Relaxed structures: Fd-3m MgCu2(100) on P42/mnm SnO2(100)

2 cells of MgCu2(100) on 3 of SnO2(100), with [011] along [010]; the film is strained by −2.0% and −3.2% in the plane and +2.6% along its normal. The learned potential PET-MAD placed the film on the substrate, for up to three pairs of terminations. DFT then relaxed up to 6 Å on each side of the interface, with the rest of the substrate held and the rest of the film rigid, and the same atoms of each slab alone.

The interface (28 Cu, 14 Mg, 48 O and 24 Sn atoms), relaxed in r2SCAN+rVV10:
114
Lattice="0 4.7519 0 -9.6145 0 0 0 0 44.8" pbc="T T F"
O -6.41 1.725 7.06
O -3.206 1.725 7.06
O -0.001 1.725 7.06
Sn -8.013 2.321 8.095
Sn -4.808 2.321 8.095
Sn -1.603 2.321 8.095
O -6.41 3.425 8.954
O -3.205 3.425 8.954
O 0 3.425 8.954
O -8.013 0.973 9.611
O -4.809 0.973 9.611
O -1.604 0.973 9.611
Sn -6.411 0.005 10.496
Sn -3.206 0.005 10.496
Sn -0.001 0.005 10.496
O -8.013 3.822 11.404
O -4.809 3.822 11.404
O -1.604 3.822 11.404
O -6.41 1.451 11.955
O -3.205 1.451 11.955
O 0 1.451 11.955
Sn -8.012 2.376 12.868
Sn -4.807 2.376 12.868
Sn -1.602 2.376 12.868
O -6.41 3.3 13.792
O -3.205 3.3 13.792
O 0 3.3 13.792
O -8.012 0.923 14.321
O -4.807 0.923 14.321
O -1.602 0.923 14.321
Sn -6.41 0 15.244
Sn -3.205 0 15.244
Sn 0 0 15.244
O -8.012 3.828 16.168
O -4.807 3.828 16.168
O -1.602 3.828 16.168
O -6.41 1.452 16.697
O -3.205 1.452 16.697
O 0 1.452 16.697
Sn -8.012 2.376 17.62
Sn -4.807 2.376 17.62
Sn -1.602 2.376 17.62
O -6.41 3.3 18.544
O -3.205 3.3 18.544
O 0 3.3 18.544
O -8.012 0.923 19.073
O -4.807 0.923 19.073
O -1.602 0.923 19.073
Sn -6.41 0 19.996
Sn -3.205 0 19.996
Sn 0 0 19.996
O -8 3.856 20.963
O -4.807 3.868 20.957
O -1.614 3.856 20.963
O -6.428 1.505 21.396
O -3.185 1.505 21.396
O 0.001 1.484 21.399
Sn -4.806 2.367 22.32
Sn -8.028 2.352 22.373
Sn -1.585 2.352 22.373
O -9.613 3.239 23.323
O -4.806 0.741 23.533
O -6.392 3.128 23.459
O -3.221 3.128 23.459
O -8.052 0.778 23.723
O -1.56 0.778 23.724
Sn -6.401 0.062 24.659
Sn -3.211 0.062 24.66
Sn -9.613 4.642 24.849
O -8.225 3.27 25.8
O -1.387 3.271 25.798
Mg -6.693 2.369 26.499
Mg -2.919 2.372 26.494
O -4.807 2.951 26.614
Mg 0.001 2.43 27.014
Cu -8.387 0.118 27.288
Cu -1.216 0.12 27.287
Cu -5.967 0.073 27.414
Cu -3.634 0.079 27.418
Mg -4.801 2.452 28.523
Cu -7.225 1.321 29.06
Cu -2.373 1.325 29.06
Cu -7.244 3.701 29.152
Cu -2.356 3.703 29.152
Mg -9.607 0.146 29.793
Mg -4.799 0.107 30.097
Cu -8.412 2.48 30.883
Cu -6.027 2.488 30.904
Cu -3.571 2.489 30.904
Cu -1.186 2.481 30.883
Mg -7.257 0.124 31.736
Mg -2.341 0.124 31.736
Cu -9.606 1.312 32.654
Cu -4.799 1.312 32.654
Cu -9.606 3.688 32.654
Cu -4.799 3.688 32.654
Mg -7.201 2.499 33.519
Mg -2.394 2.499 33.519
Cu -8.403 0.123 34.41
Cu -5.996 0.124 34.413
Cu -3.596 0.123 34.41
Cu -1.189 0.124 34.413
Mg -9.604 2.498 35.272
Mg -4.797 2.498 35.272
Cu -7.202 1.311 36.154
Cu -2.395 1.311 36.154
Cu -7.203 3.691 36.154
Cu -2.395 3.691 36.154
Mg -9.6 0.124 37.132
Mg -4.793 0.124 37.132
Cu -8.431 2.501 37.826
Cu -5.965 2.5 37.819
Cu -3.623 2.501 37.826
Cu -1.158 2.5 37.819

The strained slab of Fd-3m MgCu2(100) alone (28 Cu and 14 Mg atoms), relaxed in r2SCAN+rVV10:
42
Lattice="0 4.7519 0 -9.6145 0 0 0 0 25.6" pbc="T T F"
Mg -7.194 2.464 7.143
Mg -2.392 2.463 7.143
Cu -8.424 0.088 7.949
Cu -1.163 0.088 7.949
Cu -5.969 0.088 7.95
Cu -3.617 0.088 7.95
Mg -9.601 2.464 8.822
Mg -4.793 2.464 8.827
Cu -7.197 1.278 9.702
Cu -2.389 1.278 9.702
Cu -7.197 3.651 9.702
Cu -2.389 3.651 9.703
Mg -9.6 0.088 10.598
Mg -4.793 0.088 10.6
Cu -8.4 2.464 11.481
Cu -5.994 2.464 11.481
Cu -3.592 2.464 11.481
Cu -1.186 2.464 11.48
Mg -7.197 0.088 12.367
Mg -2.388 0.088 12.367
Cu -9.6 1.276 13.257
Cu -4.793 1.276 13.257
Cu -9.6 3.652 13.257
Cu -4.793 3.652 13.257
Mg -7.196 2.463 14.122
Mg -2.388 2.463 14.122
Cu -8.398 0.087 15.013
Cu -5.99 0.089 15.016
Cu -3.59 0.087 15.013
Cu -1.183 0.089 15.016
Mg -9.598 2.462 15.875
Mg -4.791 2.462 15.875
Cu -7.197 1.275 16.757
Cu -2.389 1.275 16.757
Cu -7.197 3.655 16.757
Cu -2.39 3.655 16.757
Mg -9.594 0.088 17.735
Mg -4.787 0.088 17.735
Cu -8.425 2.465 18.429
Cu -5.959 2.465 18.422
Cu -3.618 2.465 18.429
Cu -1.152 2.465 18.422

The interface (28 Cu, 14 Mg, 48 O and 24 Sn atoms), relaxed in r2SCAN+rVV10:
114
Lattice="0 4.7519 0 -9.6145 0 0 0 0 44.8" pbc="T T F"
O -6.41 1.725 6.947
O -3.206 1.725 6.947
O -0.001 1.725 6.947
Sn -8.013 2.321 7.982
Sn -4.808 2.321 7.982
Sn -1.603 2.321 7.982
O -6.41 3.425 8.841
O -3.205 3.425 8.841
O 0 3.425 8.841
O -8.013 0.973 9.499
O -4.809 0.973 9.499
O -1.604 0.973 9.499
Sn -6.411 0.005 10.383
Sn -3.206 0.005 10.383
Sn -0.001 0.005 10.383
O -8.013 3.822 11.291
O -4.809 3.822 11.291
O -1.604 3.822 11.291
O -6.41 1.451 11.842
O -3.205 1.451 11.842
O 0 1.451 11.842
Sn -8.012 2.376 12.755
Sn -4.807 2.376 12.755
Sn -1.602 2.376 12.755
O -6.41 3.3 13.679
O -3.205 3.3 13.679
O 0 3.3 13.679
O -8.012 0.923 14.208
O -4.807 0.923 14.208
O -1.602 0.923 14.208
Sn -6.41 0 15.131
Sn -3.205 0 15.131
Sn 0 0 15.131
O -8.012 3.828 16.055
O -4.807 3.828 16.055
O -1.602 3.828 16.055
O -6.41 1.452 16.584
O -3.205 1.452 16.584
O 0 1.452 16.584
Sn -8.012 2.376 17.507
Sn -4.807 2.376 17.507
Sn -1.602 2.376 17.507
O -6.41 3.3 18.431
O -3.205 3.3 18.431
O 0 3.3 18.431
O -8.012 0.923 18.96
O -4.807 0.923 18.96
O -1.602 0.923 18.96
Sn -6.41 0 19.883
Sn -3.205 0 19.883
Sn 0 0 19.883
O -8.018 3.844 20.806
O -4.802 3.844 20.806
O -1.602 3.841 20.843
O -6.41 1.444 21.324
O -3.186 1.483 21.316
O -0.018 1.483 21.316
Sn -8.034 2.375 22.216
Sn -4.785 2.375 22.216
Sn -1.602 2.377 22.321
O -6.409 3.273 23.105
O -9.588 3.266 23.27
O -3.231 3.267 23.269
O -1.602 0.818 23.671
O -8.036 0.916 23.652
O -4.782 0.916 23.653
Sn -6.409 0.021 24.435
Sn -9.592 4.734 24.741
Sn -3.226 4.733 24.742
O -7.813 3.79 25.624
O -5.004 3.789 25.623
O -1.602 3.426 25.674
Cu -2.784 1.878 26.511
Cu -0.415 1.878 26.512
Cu -7.612 1.967 26.484
Cu -5.201 1.966 26.483
Mg -6.407 4.297 27.2
Mg -1.6 4.326 27.435
Cu -8.836 0.729 28.24
Cu -3.977 0.728 28.239
Cu -8.841 3.074 28.354
Cu -3.973 3.073 28.355
Mg -6.407 1.9 29.036
Mg -1.599 1.931 29.209
Cu -7.595 4.312 30.001
Cu -5.218 4.312 30
Cu -2.809 4.323 30.055
Cu -0.389 4.323 30.056
Mg -8.774 1.93 30.92
Mg -4.039 1.93 30.92
Cu -6.407 0.748 31.818
Cu -1.599 0.748 31.818
Cu -6.407 3.124 31.819
Cu -1.599 3.124 31.819
Mg -8.81 4.31 32.684
Mg -4.003 4.31 32.684
Cu -7.61 1.935 33.572
Cu -5.201 1.935 33.57
Cu -2.803 1.935 33.572
Cu -0.394 1.935 33.57
Mg -6.407 4.309 34.433
Mg -1.6 4.309 34.433
Cu -8.81 0.745 35.333
Cu -4.003 0.745 35.333
Cu -8.813 3.124 35.336
Cu -4.006 3.124 35.336
Mg -6.409 1.935 36.19
Mg -1.602 1.935 36.19
Cu -7.593 4.314 37.093
Cu -5.221 4.312 37.094
Cu -2.786 4.314 37.093
Cu -0.414 4.312 37.094
Mg -8.816 1.935 37.898
Mg -4.009 1.935 37.898

The strained slab of Fd-3m MgCu2(100) alone (28 Cu and 14 Mg atoms), relaxed in r2SCAN+rVV10:
42
Lattice="0 4.7519 0 -9.6145 0 0 0 0 25.6" pbc="T T F"
Cu -7.577 1.986 7.141
Cu -5.235 1.986 7.141
Cu -2.77 1.987 7.141
Cu -0.428 1.987 7.141
Mg -6.406 4.362 7.727
Mg -1.599 4.363 7.727
Cu -8.809 0.787 8.807
Cu -4.002 0.787 8.807
Cu -8.81 3.187 8.806
Cu -4.003 3.186 8.807
Mg -6.406 1.986 9.648
Mg -1.599 1.986 9.648
Cu -7.604 4.362 10.565
Cu -5.208 4.362 10.565
Cu -2.797 4.362 10.565
Cu -0.401 4.362 10.565
Mg -8.81 1.986 11.432
Mg -4.003 1.986 11.432
Cu -6.406 0.798 12.351
Cu -1.599 0.798 12.351
Cu -6.406 3.174 12.351
Cu -1.599 3.174 12.351
Mg -8.81 4.361 13.216
Mg -4.003 4.361 13.216
Cu -7.61 1.986 14.104
Cu -5.201 1.986 14.102
Cu -2.803 1.986 14.104
Cu -0.394 1.986 14.102
Mg -6.407 4.36 14.965
Mg -1.599 4.36 14.965
Cu -8.81 0.795 15.865
Cu -4.003 0.795 15.865
Cu -8.813 3.175 15.868
Cu -4.005 3.175 15.868
Mg -6.409 1.985 16.722
Mg -1.602 1.985 16.722
Cu -7.593 4.365 17.625
Cu -5.221 4.363 17.626
Cu -2.786 4.365 17.625
Cu -0.414 4.363 17.626
Mg -8.816 1.986 18.43
Mg -4.008 1.986 18.43
